Relaxed crystal structures

PrNi2Sb2 (P4/nmm), relaxed in r2SCAN:
{"group": "P4/nmm", "origin": 2, "cell": {"a": 4.466, "c": 9.994}, "sites": [["Pr", "2c", 0.25, 0.25, 0.2388], ["Ni", "2a", 0.75, 0.25, 0], ["Ni", "2c", 0.25, 0.25, 0.6223], ["Sb", "2b", 0.75, 0.25, 0.5], ["Sb", "2c", 0.25, 0.25, 0.8742]]}

Ni2SnTe2 (P63/mmc), relaxed in r2SCAN:
{"group": "P6_3/mmc", "cell": {"a": 3.88, "c": 16.235}, "sites": [["Sn", "2c", "1/3", "2/3", 0.25], ["Ni", "4e", 0, 0, 0.1674], ["Te", "4f", "1/3", "2/3", 0.5928]]}

Ni2Sb2Te (P63mc), relaxed in r2SCAN:
{"group": "P6_3mc", "cell": {"a": 3.881, "c": 15.732}, "sites": [["Sb", "2b", "1/3", "2/3", 0.25], ["Ni", "2a", 0, 0, 0.1628], ["Ni", "2a", 0, 0, 0.3288], ["Te", "2b", "1/3", "2/3", 0.5833], ["Sb", "2b", "1/3", "2/3", 0.9105]]}

Ni2SbTe2 (P63mc), relaxed in r2SCAN:
{"group": "P6_3mc", "cell": {"a": 7.801, "c": 16.233}, "sites": [["Te", "2b", "1/3", "2/3", 0.75], ["Sb", "6c", 0.1677, 0.8323, 0.2553], ["Ni", "2a", 0, 0, 0.1717], ["Ni", "6c", 0.5012, 0.4988, 0.1708], ["Ni", "2a", 0, 0, 0.3339], ["Ni", "6c", 0.502, 0.498, 0.3339], ["Te", "2b", "1/3", "2/3", 0.0992], ["Te", "6c", 0.8345, 0.1655, 0.0944], ["Sb", "2b", "1/3", "2/3", 0.4091], ["Te", "6c", 0.8344, 0.1656, 0.4102]]}

Ni2AsTe2 (P63mc), relaxed in r2SCAN:
{"group": "P6_3mc", "cell": {"a": 7.528, "c": 16.608}, "sites": [["Te", "2b", "1/3", "2/3", 0.75], ["As", "6c", 0.1692, 0.8308, 0.2529], ["Ni", "2a", 0, 0, 0.1746], ["Ni", "6c", 0.4968, 0.5032, 0.1744], ["Ni", "2a", 0, 0, 0.3228], ["Ni", "6c", 0.492, 0.508, 0.3278], ["Te", "2b", "1/3", "2/3", 0.0959], ["Te", "6c", 0.8342, 0.1658, 0.0957], ["As", "2b", "1/3", "2/3", 0.3948], ["Te", "6c", 0.8357, 0.1643, 0.4037]]}

Ni2SbTe2 (Amm2), relaxed in r2SCAN:
{"group": "Amm2", "cell": {"a": 16.143, "b": 7.798, "c": 13.508}, "sites": [["Sb", "2a", 0, 0, 0.1698], ["Sb", "2a", 0, 0, 0.6667], ["Sb", "4d", 0, 0.2456, 0.4154], ["Ni", "4c", 0.0803, 0, 0.0002], ["Ni", "4c", 0.0821, 0, 0.5009], ["Ni", "8f", 0.0819, 0.2511, 0.2498], ["Sb", "4c", 0.1597, 0, 0.3332], ["Te", "4c", 0.1571, 0, 0.8337], ["Te", "8f", 0.1572, 0.2504, 0.5834], ["Sb", "2b", 0.5, 0, 0.3333], ["Sb", "2b", 0.5, 0, 0.8332], ["Te", "4e", 0.5, 0.2503, 0.5842], ["Ni", "4c", 0.417, 0, 0.0009], ["Ni", "4c", 0.4174, 0, 0.501], ["Ni", "8f", 0.4173, 0.25, 0.2494], ["Te", "4c", 0.3393, 0, 0.169], ["Te", "4c", 0.3403, 0, 0.668], ["Te", "8f", 0.3422, 0.2489, 0.4154]]}

Ni2Ga2Ge (P-3m1), relaxed in r2SCAN:
{"group": "P-3m1", "cell": {"a": 4.009, "c": 4.914}, "sites": [["Ge", "1a", 0, 0, 0], ["Ni", "2d", "1/3", "2/3", 0.1446], ["Ga", "2d", "1/3", "2/3", 0.6368]]}
